Relaxed structures: amorphous SiO2/HfO2 with an oxide layer of 50% B and 50% Ho

Each slab has the added oxide between SiO2 below and HfO2 above. Learned potentials melted, quenched and relaxed it. DFT then relaxed only its middle, for up to 12 steps.

A slab (B4Hf24Ho4O108Si24), relaxed in r2SCAN:
164
Lattice="10.5 0 0 0 10.5 0 0 0 29" pbc="T T F"
O 4.816 9.271 5.237
O 5.303 1.534 5.363
O 7.318 10.379 5.448
O 2.946 6.941 5.46
O 1.127 8.597 5.551
O 5.71 4.229 5.664
Si 5.718 0.02 5.811
O 1.994 0.681 5.88
O 5.503 6.865 5.945
O 0.053 6.23 6.027
Si 4.252 7.87 5.953
Si 1.434 7.113 6.146
Si 5.011 2.874 6.245
O 3.381 3.003 6.211
O 7.854 5.862 6.163
O 9.991 10.393 6.154
O 0.699 2.908 6.321
O 8.59 2.023 6.438
Si 1.025 9.971 6.38
Si 8.499 0.38 6.46
Si 6.28 5.552 6.452
Si 2.096 2.129 6.636
Si 9.253 5.872 6.995
Si 9.8 2.844 7.168
O 5.594 0.103 7.434
O 3.852 8.416 7.42
O 9.397 4.352 7.534
O 5.571 2.79 7.79
O 1.685 7.072 7.766
O 1.512 9.627 7.91
O 8.112 10.235 7.903
O 6.005 5.307 8.053
O 2.183 1.842 8.241
O 9.069 6.907 8.259
Si 2.499 8.381 8.301
O 10.091 1.973 8.504
Si 6.66 10.375 8.616
Si 5.738 3.947 8.929
Si 0.962 1.694 9.359
O 6.131 9.128 9.477
O 6.942 1.061 9.664
O 7.059 3.639 9.809
Si 9.126 7.341 9.799
O 3.07 8.44 9.774
O 9.668 8.864 9.854
O 4.536 4.276 9.978
O 5.197 6.791 10.234
O 0.836 0.327 10.261
O 0.989 2.836 10.523
Si 7.391 2.272 10.603
O 7.716 7.438 10.591
Si 6.183 7.987 10.602
O 9.926 6.29 10.727
Si 0.189 9.499 10.937
Si 4.408 5.57 10.99
O 8.93 2.384 11.088
O 2.857 6.111 11.05
Si 2.647 7.73 11.175
O 1.16 8.282 11.268
Si 10.365 2.886 11.7
O 6.428 2.148 11.895
O 6.056 8.444 12.156
Si 9.809 5.851 12.296
O 10.317 4.344 12.359
O 5.075 5.402 12.444
O 3.448 8.273 12.424
O 9.95 9.668 12.389
O 0.177 1.924 12.949
O 8.282 5.976 12.859
Ho 8.03 8.262 13.139
O 7.838 0.242 13.212
O 0.152 6.89 13.216
Si 6.77 1.466 13.35
Ho 6.669 4.721 13.732
O 5.397 0.774 13.838
Hf 9.775 0.522 13.898
Hf 4.729 7.961 13.875
O 7.303 2.727 14.167
O 6.598 7.663 14.646
B 4.514 0.418 14.782
Si 0.257 7.402 14.787
O 3.905 6.606 14.991
O 4.172 9.585 14.967
O 9.256 8.041 15.065
O 1.387 8.46 15.146
O 0.51 0.571 15.59
O 8.713 0.673 15.637
O 3.816 1.291 15.552
O 0.453 5.97 15.562
O 5.263 4.122 15.702
O 7.415 5.129 15.822
Ho 2.322 10.064 16.267
B 9.826 0.608 16.388
B 6.468 4.332 16.372
Ho 7.737 7.168 16.583
B 10.472 5.413 16.699
Hf 4.026 5.828 16.764
O 0.396 4.174 17.091
Hf 4.571 2.369 17.18
O 5.748 0.755 17.523
O 9.578 6.11 17.484
O 5.696 6.565 17.537
O 6.504 3.697 17.573
O 3.398 4.095 17.593
O 9.898 0.518 17.722
O 2.73 1.688 17.838
O 2.629 6.654 17.879
O 2.508 9.487 18.364
Hf 1.579 3.822 18.563
O 7.851 7.534 18.862
O 4.973 2.407 19.319
Hf 6.163 0.669 19.433
Hf 2.482 7.779 19.442
Hf 2.486 0.706 19.533
O 0.822 2.283 19.506
Hf 9.579 6.527 19.522
Hf 9.572 1.057 19.579
O 7.792 2.22 19.555
Hf 6.459 3.725 19.569
Hf 6.009 6.849 19.599
O 0.505 7.785 19.653
O 0.744 5.084 19.868
O 4.96 5.114 19.92
O 4.462 7.918 19.859
O 7.82 5.196 20.048
O 7.94 10.274 20.022
O 4.358 0.001 20.089
O 0.762 10.377 20.127
O 2.648 1.164 21.671
O 6.144 1.16 21.673
O 9.649 1.159 21.677
O 2.65 6.414 21.679
O 6.146 6.41 21.682
O 9.645 6.41 21.681
O 2.643 3.887 21.874
O 6.144 3.886 21.873
O 9.649 3.883 21.872
O 2.644 9.138 21.877
O 6.147 9.133 21.872
O 9.645 9.134 21.868
Hf 0.896 4.998 22.166
Hf 4.394 5 22.166
Hf 7.898 5 22.164
Hf 4.397 10.248 22.159
Hf 7.895 10.249 22.158
Hf 0.894 10.25 22.158
Hf 2.645 2.411 23.259
Hf 6.144 2.413 23.256
Hf 9.646 2.413 23.259
Hf 2.645 7.664 23.263
Hf 6.147 7.662 23.263
Hf 9.646 7.666 23.261
O 0.903 1.118 23.631
O 4.397 1.118 23.631
O 7.889 1.121 23.629
O 0.902 6.37 23.635
O 4.396 6.367 23.641
O 7.897 6.37 23.637
O 0.894 3.558 23.692
O 4.391 3.558 23.687
O 7.897 3.56 23.684
O 0.891 8.811 23.686
O 4.397 8.807 23.685
O 7.896 8.811 23.685

A slab (B4Hf24Ho4O108Si24), relaxed in r2SCAN:
164
Lattice="10.5 0 0 0 10.5 0 0 0 29" pbc="T T F"
O 3.835 1.949 5.336
O 5.42 7.312 5.334
O 4.566 9.791 5.418
O 7.179 9.641 5.496
O 4.214 4.76 5.583
O 2.009 0.063 5.769
O 0.617 8.298 5.826
O 9.753 10.49 5.828
O 2.869 7.014 5.873
Si 5.799 8.831 5.901
Si 3.579 0.453 5.979
O 0.619 5.64 5.962
Si 4.319 6.324 6.078
O 7.817 1.751 6.185
Si 3.627 3.347 6.182
Si 8.202 0.136 6.308
Si 0.658 9.84 6.324
O 2.006 3.444 6.359
Si 1.352 7.005 6.422
O 9.778 3.491 6.47
Si 0.667 4.243 6.792
Si 8.435 2.931 7.17
O 5.976 8.555 7.494
O 3.978 0.544 7.557
O 4.425 3.103 7.577
O 7.401 4.099 7.693
O 4.625 6.351 7.681
O 0.725 9.852 7.933
O 8.092 10.269 7.902
O 1.272 7.04 8.055
Si 4.677 1.736 8.416
O 0.771 4.534 8.39
O 8.822 2.155 8.537
Si 5.634 7.336 8.507
O 6.238 1.427 8.74
Si 7.788 0.97 8.951
O 6.863 6.361 8.956
Si 7.008 4.761 9.145
Si 1.496 5.78 9.152
O 2.924 5.069 9.541
Si 1.017 9.598 9.49
O 3.871 2.309 9.748
O 5.535 4.323 9.696
O 4.876 8.015 9.719
O 10.327 8.661 10.036
O 2.426 8.909 9.966
O 0.951 0.584 10.144
Si 4.027 3.941 10.096
O 8.196 4.425 10.116
O 7.92 0.554 10.516
O 0.66 6.192 10.524
Si 3.786 8.511 10.759
Si 10.335 7.558 11.219
O 8.799 6.971 11.29
Ho 9.805 4.22 11.381
O 4.489 9.767 11.531
Si 1.286 1.135 11.631
O 3.869 4.021 11.695
Si 7.765 1.398 11.913
O 6.244 2.055 11.931
O 1.026 2.73 11.912
O 3.611 7.356 11.876
O 8.931 2.451 12.023
O 2.835 0.869 12.058
O 6.186 6.959 12.094
B 4.01 0.266 12.286
Si 7.717 6.689 12.447
O 0.326 8.045 12.625
O 8.011 5.106 12.774
O 0.474 0.414 12.851
B 5.352 1.996 12.939
B 4.435 4.211 12.909
Si 4.78 6.953 12.955
O 7.805 0.642 13.358
O 4.757 0.804 13.351
O 4.592 5.42 13.467
O 4.899 3.095 13.612
O 10.129 4.178 13.804
O 8.078 7.532 13.767
Hf 0.567 2.318 13.942
Si 8.591 4.505 14.202
O 4.801 7.895 14.229
Ho 0.367 9.423 14.446
O 7.773 3.188 14.533
O 2.185 3.274 14.551
Si 7.982 1.554 14.73
B 8.679 7.048 14.901
O 2.039 8.362 14.991
O 9.548 1.38 15.195
O 1.457 0.897 15.278
O 8.543 5.718 15.255
Ho 3.541 1.65 15.541
O 9.471 7.895 15.579
O 6.796 1.221 15.713
Hf 3.643 8.012 15.869
O 3.565 5.921 16.14
Ho 1.761 4.553 16.31
O 3.979 10.013 16.461
O 4.871 3.146 16.591
O 10.35 3.413 16.88
O 6.158 6.639 16.978
O 0.204 9.73 16.958
O 2.24 2.505 17.121
Hf 0.335 1.232 17.17
O 1.101 6.488 17.206
Hf 4.977 5.032 17.297
Hf 6.341 1.987 17.514
Hf 10.135 7.896 17.581
O 6.401 10.287 17.716
O 7.539 3.498 17.782
O 9.036 1.189 18.146
O 8.888 5.953 18.126
O 3.473 7.978 18.087
Hf 9.357 4.042 18.443
O 3.198 4.711 18.437
Hf 4.594 9.796 18.399
O 8.441 8.477 18.538
O 4.166 1.332 18.602
Hf 7.087 6.81 18.669
Hf 2.178 6.613 18.884
Hf 2.773 2.701 19.031
O 1.09 1.553 19.133
O 5.88 5.182 19.149
Hf 7.943 10.367 19.081
O 0.812 8.105 19.216
O 0.698 4.826 19.259
O 5.885 8.395 19.285
O 6.664 1.421 19.441
O 9.617 3.138 20.831
O 4.362 3.154 20.829
O 4.366 6.644 20.83
O 9.621 6.641 20.832
O 4.364 10.141 20.822
O 9.614 10.147 20.825
O 1.641 3.148 21.029
O 6.891 3.147 21.024
O 1.644 6.645 21.025
O 6.896 6.642 21.019
O 1.641 10.146 21.017
O 6.888 10.143 21.029
Hf 0.526 1.395 21.311
Hf 5.778 1.396 21.311
Hf 0.528 4.896 21.317
Hf 5.775 4.896 21.314
Hf 0.528 8.396 21.309
Hf 5.777 8.391 21.311
Hf 3.112 3.147 22.415
Hf 8.362 3.143 22.413
Hf 3.113 6.646 22.415
Hf 8.361 6.642 22.412
Hf 3.112 10.145 22.405
Hf 8.364 10.143 22.41
O 1.965 1.394 22.837
O 4.404 1.397 22.778
O 7.215 1.396 22.838
O 9.655 1.391 22.785
O 1.964 4.899 22.846
O 4.406 4.899 22.789
O 7.214 4.896 22.841
O 9.655 4.891 22.787
O 1.965 8.399 22.836
O 4.406 8.396 22.782
O 7.215 8.389 22.838
O 9.655 8.398 22.779

A slab (B4Hf24Ho4O108Si24), relaxed in r2SCAN:
164
Lattice="10.5 0 0 0 10.5 0 0 0 29" pbc="T T F"
O 3.696 0.195 5.372
O 1.957 2.213 5.41
O 0.95 10.071 5.459
O 6.264 9.827 5.572
O 7.103 7.134 5.745
Si 2.177 0.62 5.832
O 6.562 4.452 5.84
O 9.173 5.46 5.836
O 8.821 9.131 5.755
O 1.336 4.87 5.926
O 0.394 7.495 6.087
Si 5.102 0.3 6.229
O 3.919 3.954 6.185
Si 7.304 8.705 6.2
Si 10.387 9.056 6.243
O 5.554 1.892 6.348
Si 2.313 3.588 6.276
Si 7.601 5.665 6.282
Si 0.138 5.901 6.437
Si 5.445 3.518 6.643
O 2.238 0.575 7.441
O 4.855 10.169 7.713
O 2.057 3.175 7.824
O 6.982 8.707 7.814
O 10.259 9.547 7.786
O 7.612 5.646 7.905
O 0.058 5.784 8.051
O 5.776 3.847 8.232
Si 1.889 1.726 8.508
O 4.657 7.613 8.618
Si 5.565 8.991 8.578
O 0.335 1.472 8.904
O 2.862 5.418 8.87
Si 6.919 4.729 9.036
Si 10.296 10.442 9.114
Si 1.251 5.815 9.241
O 7.946 3.45 9.265
O 8.803 0.61 9.517
Si 3.477 6.833 9.511
O 1.878 7.326 9.687
O 2.797 1.659 9.845
O 5.95 9.533 10.049
Si 8.313 2.092 10.113
O 6.334 5.378 10.333
O 0.454 9.624 10.289
O 0.629 4.92 10.47
O 6.968 1.542 10.824
O 4.196 6.682 10.977
O 9.37 2.873 11.098
Si 6.199 0.157 11.211
Si 3.181 1.276 11.369
O 4.715 0.78 11.512
Si 10.142 4.207 11.579
Si 5.52 5.985 11.589
Si 0.832 10.058 11.8
O 2.402 10.405 11.821
O 9.111 5.396 12.056
O 0.049 0.896 12.194
O 6.72 6.899 12.246
O 3.152 2.412 12.497
O 6.653 10.077 12.619
O 5.128 4.88 12.697
O 0.374 8.779 12.657
O 0.48 3.529 12.848
Si 8.033 6.191 12.971
Si 10.474 2.003 13.396
O 8.7 7.552 13.581
O 2.384 6.115 13.744
Ho 4.866 1.308 13.826
Si 10.085 8.316 13.971
O 9.017 2.01 14.055
O 6.169 2.897 14.088
Ho 2.876 4.061 14.071
Si 5.956 4.448 14.128
O 7.394 5.229 14.081
B 1.931 7.21 14.284
O 2.554 8.446 14.469
Ho 6.672 8.848 14.476
O 0.889 1.412 14.598
B 3.909 8.644 14.563
O 4.527 9.834 14.573
O 4.778 7.58 14.669
O 0.575 7.296 14.777
O 9.73 9.479 15.003
O 3.526 2.203 15.193
O 4.86 4.933 15.225
O 7.203 0.152 15.607
Hf 9.263 0.936 15.746
O 1.693 3.968 15.897
O 7.031 7.356 15.999
Hf 1.983 1.789 16.365
Hf 4.931 6.652 16.503
Ho 0.679 8.618 16.813
B 6.959 0.752 16.862
O 10.46 2.073 16.939
B 1.359 4.713 16.997
O 3.026 7.226 17.039
O 2.05 10.352 17.001
O 7.931 1.702 17.125
O 0.132 5.21 17.259
O 9.686 10.191 17.53
O 5.979 0.367 17.673
O 6.207 5.488 17.683
O 2.399 4.904 17.938
O 5.577 8.049 17.894
Hf 7.47 7.246 17.985
O 9.477 7.566 18.054
O 2.522 2.034 18.315
Hf 9.539 1.996 18.782
O 8.267 3.592 19.021
Hf 2.678 7.122 19.03
O 1.136 8.748 18.973
Hf 9.832 5.154 19.126
Hf 2.439 10.498 19.074
O 3.697 8.857 19.245
Hf 5.611 9.669 19.203
O 4.677 3.417 19.33
Hf 6.373 4.363 19.289
O 7.542 8.786 19.325
Hf 9.493 9.408 19.337
O 0.432 3.471 19.389
Hf 2.737 3.676 19.442
O 0.575 0.716 19.718
O 8.264 0.732 19.714
O 7.855 5.998 19.665
O 4.173 6.059 19.75
O 4.29 0.671 19.791
O 0.925 6.191 19.789
O 2.583 4.779 21.354
O 6.085 4.778 21.35
O 9.58 4.777 21.352
O 2.575 10.028 21.354
O 6.08 10.028 21.354
O 9.579 10.028 21.355
O 2.583 7.307 21.548
O 6.082 7.306 21.545
O 9.583 7.306 21.548
O 2.584 2.056 21.554
O 6.086 2.057 21.551
O 9.583 2.056 21.552
Hf 0.832 0.944 21.839
Hf 4.335 0.946 21.838
Hf 7.833 0.944 21.84
Hf 0.833 6.195 21.835
Hf 4.332 6.195 21.833
Hf 7.832 6.194 21.833
Hf 2.584 3.53 22.94
Hf 6.086 3.533 22.938
Hf 9.583 3.53 22.94
Hf 2.582 8.782 22.938
Hf 6.081 8.779 22.937
Hf 9.581 8.78 22.938
O 0.834 4.825 23.308
O 4.335 4.827 23.307
O 7.833 4.829 23.311
O 0.83 10.076 23.312
O 4.33 10.077 23.31
O 7.831 10.077 23.315
O 0.832 2.384 23.368
O 4.337 2.386 23.364
O 7.834 2.387 23.365
O 0.832 7.635 23.36
O 4.333 7.634 23.361
O 7.83 7.636 23.357

A slab (B4Hf24Ho4O108Si24), relaxed in r2SCAN:
164
Lattice="10.5 0 0 0 10.5 0 0 0 29" pbc="T T F"
O 8.274 3.358 5.277
O 6.327 1.685 5.358
O 5.627 4.313 5.592
O 10.084 5.055 5.686
O 4.597 10.316 5.718
O 1.891 0.118 5.817
Si 6.782 3.162 5.848
O 0.167 2.249 5.991
Si 9.652 3.538 6.133
O 1.067 7.062 6.139
O 9.786 10.264 6.118
O 9.02 7.674 6.158
O 7.184 9.766 6.22
Si 5.993 0.391 6.286
O 3.303 5.57 6.433
O 3.271 8.268 6.358
Si 3.222 9.884 6.438
Si 0.534 0.724 6.52
Si 10.114 6.482 6.496
Si 8.67 9.215 6.649
Si 4.653 4.762 6.858
Si 2.508 6.942 6.85
O 6.888 3.154 7.477
O 4.352 3.371 7.694
O 9.363 3.619 7.716
O 5.704 0.952 7.81
O 5.41 5.811 7.824
O 3.261 10.345 7.99
O 0.81 0.624 8.15
O 9.987 6.098 8.088
Si 5.638 2.513 8.283
O 8.748 9.251 8.27
O 2.224 7.022 8.443
Si 9.175 4.836 8.755
O 6.569 7.898 8.768
Si 2.168 0.381 9.04
O 7.698 5.417 9.018
Si 6.348 6.304 9.023
O 1.821 4.47 9.45
O 2.753 1.853 9.473
Si 7.732 8.827 9.492
O 5.905 2.855 9.809
Si 1.984 6.077 9.774
O 9.602 4.318 10.206
Si 1.99 3.035 10.281
O 1.986 9.929 10.335
O 0.472 2.41 10.419
O 8.698 7.912 10.403
O 6.985 9.982 10.434
O 5.79 6.102 10.52
O 0.722 6.762 10.519
O 3.256 6.046 10.782
B 10.174 3.324 10.969
O 4.387 10.28 11.157
Si 9.934 7.37 11.288
Si 6.147 3.149 11.355
Si 4.624 5.71 11.553
Si 5.944 10.441 11.645
O 2.563 3.214 11.741
O 7.488 3.927 11.725
Si 2.889 9.847 11.699
O 5.94 1.659 12.019
O 4.966 4.116 11.957
O 9.272 6.122 12.09
O 10.414 8.594 12.235
O 9.926 3.476 12.304
Si 8.795 4.646 12.386
O 2.863 8.381 12.39
O 2.423 0.368 12.867
O 4.689 6.569 12.918
Ho 3.747 2.16 13.149
O 6.104 9.783 13.06
Si 3.414 7.383 13.576
Si 9.793 9.008 13.682
O 9.128 10.495 13.717
O 8.587 7.937 13.861
O 8.337 4.81 13.98
O 2.336 6.24 13.954
B 7.421 4.085 14.517
B 8.836 0.663 14.911
O 3.393 3.348 14.909
O 3.775 8.339 14.86
O 0.355 8.885 14.895
O 3.996 0.82 14.968
O 6.572 3.368 15.026
Ho 2.179 9.967 15.022
B 8.258 7.543 15.116
Ho 5.782 9.907 15.176
O 0.431 3.876 15.297
Hf 2.105 4.797 15.328
O 7.58 0.719 15.434
O 9.853 1.258 15.576
O 6.998 7.914 15.556
O 9.149 6.926 15.96
O 1.878 0.945 16.671
Hf 3.711 2.058 16.672
Hf 0.246 2.519 16.788
O 2.446 6.087 16.853
O 5.429 0.949 16.973
Ho 7.027 2.425 17.101
O 2.098 3.5 17.232
O 1.844 8.768 17.215
O 5.099 3.512 17.277
O 8.988 3.456 17.263
O 5.252 8.958 17.263
O 8.803 9.106 17.33
Hf 10.4 7.784 17.351
O 5.513 6.428 17.617
Hf 7.064 7.772 17.6
Hf 3.683 7.558 17.662
O 0.249 6.07 18.301
O 0.028 0.977 18.502
O 8.293 6.563 18.474
O 3.535 0.966 18.631
Hf 1.823 10.341 18.624
Hf 1.951 4.916 18.746
Hf 5.329 10.403 18.738
O 7.241 0.98 18.761
Hf 5.193 4.797 18.797
Hf 9.035 4.782 18.794
Hf 8.898 10.364 18.868
O 3.52 6.245 19.138
O 7.088 3.948 19.151
O 0.106 8.933 19.198
O 3.575 8.969 19.209
O 0.247 3.727 19.273
O 6.998 8.969 19.264
O 3.571 3.721 19.354
O 1.859 4.894 20.905
O 5.361 4.898 20.906
O 8.852 4.898 20.907
O 1.859 10.143 20.9
O 5.36 10.146 20.902
O 8.851 10.147 20.901
O 1.863 2.367 21.096
O 5.364 2.37 21.101
O 8.862 2.371 21.099
O 1.862 7.617 21.098
O 5.362 7.619 21.102
O 8.861 7.62 21.099
Hf 0.113 3.483 21.387
Hf 3.613 3.483 21.387
Hf 7.112 3.487 21.39
Hf 0.112 8.731 21.383
Hf 3.614 8.732 21.384
Hf 7.111 8.736 21.387
Hf 1.862 0.895 22.483
Hf 5.363 0.897 22.487
Hf 8.861 0.898 22.485
Hf 1.862 6.146 22.488
Hf 5.363 6.147 22.491
Hf 8.861 6.148 22.49
O 0.114 2.043 22.912
O 3.612 2.042 22.913
O 7.113 2.044 22.913
O 0.111 4.852 22.858
O 3.612 4.852 22.86
O 7.11 4.854 22.869
O 0.113 7.294 22.913
O 3.611 7.294 22.915
O 7.113 7.296 22.916
O 0.11 10.102 22.853
O 3.611 10.101 22.855
O 7.11 10.103 22.863

A slab (B4Hf24Ho4O108Si24), relaxed in r2SCAN:
164
Lattice="10.5 0 0 0 10.5 0 0 0 29" pbc="T T F"
O 10.432 10.447 5.152
O 2.629 0.649 5.253
O 0.204 5.222 5.25
O 7.85 9.579 5.276
O 0.784 2.546 5.431
O 2.8 4.302 5.37
O 8.093 5.905 5.441
O 5.471 4.987 5.482
O 6.049 7.687 5.635
O 9.876 7.841 5.604
O 5.212 10.276 5.649
Si 1.084 0.961 5.734
Si 1.238 4.073 5.831
Si 9.383 9.387 5.845
Si 6.55 6.152 5.948
O 4.524 2.376 5.965
Si 9.622 6.257 5.951
Si 6.425 9.243 6.033
Si 4.026 0.804 6.122
Si 4.257 4.004 6.065
O 1.032 0.646 7.321
O 1.184 4.244 7.443
O 6.723 6.075 7.543
O 9.28 9.691 7.45
O 4.113 4.438 7.622
O 9.85 6.064 7.569
O 6.734 9.429 7.635
O 3.598 0.367 7.655
O 7.772 3.895 8.062
Si 2.177 0.593 8.444
Si 8.024 10.09 8.399
O 7.815 1.216 8.489
Si 0.467 5.274 8.463
O 5.628 2.714 8.769
Si 7.165 5.242 8.779
Si 7.232 2.619 8.925
Si 4.668 3.983 9.092
O 1.596 6.121 9.305
O 2.197 1.862 9.402
O 2.211 9.794 9.441
O 10.203 4.349 9.587
O 5.786 5.03 9.638
O 8.162 6.028 9.777
O 7.861 9.633 9.928
O 10.333 9.427 10.096
O 3.592 3.731 10.276
O 7.811 3.131 10.379
O 9.969 1.786 10.525
Si 9.449 3.32 10.57
Si 1.319 9.347 10.679
Si 2.799 2.38 10.836
Si 2.143 6.414 10.844
O 6.275 7.459 10.769
O 3.759 6.709 11.012
Si 9.024 9.405 11
Si 7.659 6.713 11.14
O 1.519 7.875 11.253
O 4.015 1.372 11.377
O 4.414 9.254 11.53
Si 4.899 7.706 11.581
O 8.755 7.877 11.562
O 1.651 2.49 11.922
O 1.497 5.483 11.947
O 1.356 10.26 12.039
O 9.617 3.691 12.18
Si 4.493 0.174 12.342
O 9.099 10.251 12.345
O 7.925 5.803 12.431
Hf 10.238 1.645 12.486
O 6.098 0.299 12.812
Ho 10.276 6.173 12.956
O 5.521 7.52 13.094
O 8.057 1.853 13.217
B 6.73 1.484 13.359
O 3.43 0.042 13.607
Si 1.805 10.39 13.635
Ho 7.694 3.992 13.731
Ho 7.697 8.892 13.825
O 5.914 2.395 13.925
O 9.791 8.099 14.011
O 0.868 1.104 14.102
O 5.693 4.961 14.143
Si 5.485 6.525 14.43
O 9.646 4.958 14.675
O 1.356 9.174 14.672
O 4.026 6.861 15.008
B 0.002 8.75 14.98
O 6.841 7.143 15.172
O 7.542 10.326 15.246
O 1.038 6.262 15.263
B 0.135 5.278 15.56
Ho 5.22 3.336 15.787
O 7.403 3.484 15.896
O 9.927 9.022 16.17
Hf 2.692 7.036 16.397
O 3.688 9.076 16.6
O 5.664 1.347 16.843
O 3.252 1.908 16.846
O 0.249 4.585 16.777
O 5.532 5.41 16.831
O 2.983 4.888 16.905
Hf 7.152 0.092 17.094
O 0.757 1.499 17.083
B 7.857 3.417 17.163
Hf 6.99 6.658 17.246
Hf 2.203 10.366 17.207
O 1.482 8.464 17.331
O 6.406 8.656 17.337
Hf 1.89 3.275 17.456
O 8.243 2.182 17.696
O 8.05 4.598 17.866
O 8.902 6.964 17.86
O 3.625 7.005 18.226
Hf 10.178 8.543 18.166
O 5.55 3.427 18.342
O 8.798 10.179 18.293
Hf 4.663 8.751 18.384
Hf 9.911 1.365 18.527
Hf 9.866 5.229 18.543
Hf 4.579 1.722 18.573
Hf 4.422 5.084 18.561
O 3.399 10.437 18.741
O 5.946 0.065 19.024
O 0.362 3.32 18.98
O 0.616 6.738 18.962
O 0.741 10.282 18.973
O 3.068 3.321 19.061
O 6.11 6.713 19.086
O 4.677 8.62 20.473
O 9.919 1.471 20.637
O 9.926 5.102 20.598
O 4.638 5.272 20.616
O 9.924 8.517 20.634
O 1.962 8.587 20.727
O 4.774 1.622 20.784
O 2.04 5.125 20.786
O 1.979 1.469 20.872
Hf 1.139 3.333 21.013
Hf 0.933 6.788 21.032
Hf 5.966 10.282 21.019
O 7.234 4.826 21.076
Hf 0.851 10.284 21.096
Hf 6.175 6.652 21.203
O 7.21 8.678 21.247
O 7.285 1.194 21.672
Hf 3.449 8.56 22.141
Hf 6.087 3.131 22.162
Hf 8.813 5.012 22.26
Hf 3.569 5.261 22.295
Hf 8.871 8.353 22.297
Hf 3.501 1.374 22.393
Hf 9.046 1.674 22.392
O 2.726 3.338 22.464
O 10.31 3.337 22.539
O 10.119 6.764 22.601
O 2.306 6.878 22.63
O 4.798 7.09 22.577
O 4.745 10.097 22.589
O 7.679 6.704 22.72
O 2.195 10.221 22.702
O 9.718 10.248 22.745
O 7.897 3.284 23.101
O 5.258 4.617 23.081
O 5.027 2.064 23.401

A slab (B4Hf24Ho4O108Si24), relaxed in r2SCAN:
164
Lattice="10.5 0 0 0 10.5 0 0 0 29" pbc="T T F"
O 8.019 7.15 5.242
O 6.321 9.27 5.348
O 5.318 6.712 5.494
O 4.869 4.063 5.635
O 8.17 0.663 5.697
Si 6.573 7.713 5.82
O 5.598 1.404 5.869
O 0.346 6.641 5.889
O 3.066 2.214 6.047
Si 6.651 0.181 6.134
O 2.818 5.676 6.141
Si 4.449 5.534 6.235
O 0.367 1.914 6.286
Si 9.285 6.987 6.281
Si 4.62 2.615 6.367
O 8.524 3.012 6.467
Si 9.27 1.555 6.563
O 1.88 10.378 6.613
Si 1.857 1.486 6.845
Si 1.638 6.504 6.891
O 9.398 8.479 6.933
O 8.886 5.684 7.163
O 2.342 7.92 7.211
O 6.735 7.722 7.44
Si 8.494 4.187 7.579
O 6.513 10.289 7.732
O 4.791 5.529 7.83
Si 1.972 9.331 7.846
O 9.37 0.597 7.886
O 4.869 2.918 7.969
Si 9.541 9.507 8.189
O 7.057 4.287 8.28
O 2.27 1.735 8.432
O 1.124 5.967 8.358
Si 6.81 8.898 8.55
O 9.59 3.572 8.607
Si 5.484 4.293 8.624
O 0.569 9.319 8.682
O 3.149 9.835 8.838
O 8.317 9.052 9.184
Si 2.863 0.788 9.598
O 5.71 8.36 9.586
O 2.796 4.39 9.841
Si 1.65 5.523 9.842
O 5.174 4.121 10.189
O 3.991 1.737 10.277
Si 9.745 3.775 10.253
O 0.308 4.956 10.552
O 1.711 0.569 10.744
O 2.163 6.836 10.654
Si 3.759 3.343 10.758
O 10.288 2.369 10.864
O 8.429 4.179 11.145
Si 5.376 8.551 11.117
O 3.815 8.827 11.373
Si 1.123 1.832 11.579
O 6.467 9.661 11.572
O 2.288 2.948 11.725
Si 2.665 7.746 11.887
O 5.725 7.295 12.116
O 6.353 1.335 12.282
O 4.454 3.368 12.354
B 6.22 0.02 12.624
O 1.526 8.528 12.645
Si 8.258 4.649 12.713
Si 5.757 2.651 12.969
O 8.001 6.188 13.015
O 3.531 6.785 12.952
B 4.87 6.849 13.111
O 0.988 1.413 13.152
O 6.959 3.697 13.316
O 9.68 4.304 13.464
O 5.907 9.935 13.807
Ho 7.37 8.007 13.883
Ho 2.706 2.705 14.006
Ho 0.89 9.923 14.018
O 1.763 4.563 14.097
O 5.482 6.661 14.322
O 8.956 9.819 14.328
O 5.047 2.075 14.366
Si 0.283 5.014 14.421
O 0.156 6.645 14.572
O 2.638 10.465 15.28
B 10.158 7.555 15.452
O 4.373 4.221 15.598
O 7.961 3.761 15.753
O 8.827 7.555 15.803
Ho 4.846 10.366 15.763
Hf 6.137 3.015 15.897
O 0.449 8.615 15.866
O 10.47 4.529 15.959
Hf 4.326 6.332 16.014
O 3.572 8.11 15.952
O 6.934 1.092 16.091
O 6.733 8.806 16.105
Hf 8.312 10.211 16.124
O 1.95 2.481 16.33
Si 9.083 4.311 16.704
Hf 2.176 9.082 17.006
O 4.758 1.938 17.177
O 9.631 0.761 17.331
Hf 3.318 3.527 17.31
O 3.018 5.54 17.323
O 5.691 6.598 17.433
O 8.577 5.669 17.485
Hf 7.545 7.456 17.483
O 6.038 3.961 17.663
Hf 0.671 2.103 17.945
O 3.995 9.901 17.866
O 9.433 3.442 18.062
O 1.994 0.444 18.23
O 1.713 7.67 18.222
O 8.355 9.131 18.183
B 3.347 0.357 18.618
O 1.635 3.763 18.599
Hf 5.631 2.374 19.086
Hf 1.947 5.865 19.113
Hf 5.482 5.379 19.244
Hf 8.913 0.222 19.296
O 4.189 3.78 19.286
Hf 8.728 4.892 19.448
O 7.324 6.507 19.549
O 3.927 1.163 19.563
O 7.262 1.186 19.604
O 10.477 1.38 19.734
O 0.009 6.018 19.706
O 7 3.892 19.836
O 3.795 6.424 19.781
O 1.947 5.22 21.397
O 5.442 5.221 21.4
O 8.952 5.223 21.399
O 1.942 10.471 21.392
O 5.452 10.472 21.393
O 8.947 10.473 21.392
O 1.951 2.499 21.58
O 5.445 2.5 21.586
O 8.948 2.499 21.586
O 1.948 7.745 21.59
O 5.447 7.747 21.588
O 8.945 7.748 21.588
Hf 0.198 1.38 21.873
Hf 3.697 1.381 21.871
Hf 7.197 1.382 21.874
Hf 0.196 6.629 21.882
Hf 3.697 6.628 21.883
Hf 7.196 6.631 21.88
Hf 1.949 3.964 22.978
Hf 5.446 3.964 22.981
Hf 8.95 3.964 22.979
Hf 1.947 9.215 22.977
Hf 5.448 9.216 22.977
Hf 8.947 9.219 22.977
O 0.196 0.009 23.348
O 3.694 0.005 23.339
O 7.199 0.011 23.349
O 0.2 2.815 23.399
O 3.697 2.811 23.406
O 7.197 2.817 23.402
O 0.201 5.257 23.357
O 3.692 5.255 23.356
O 7.197 5.258 23.351
O 0.195 8.067 23.405
O 3.699 8.065 23.408
O 7.195 8.068 23.406
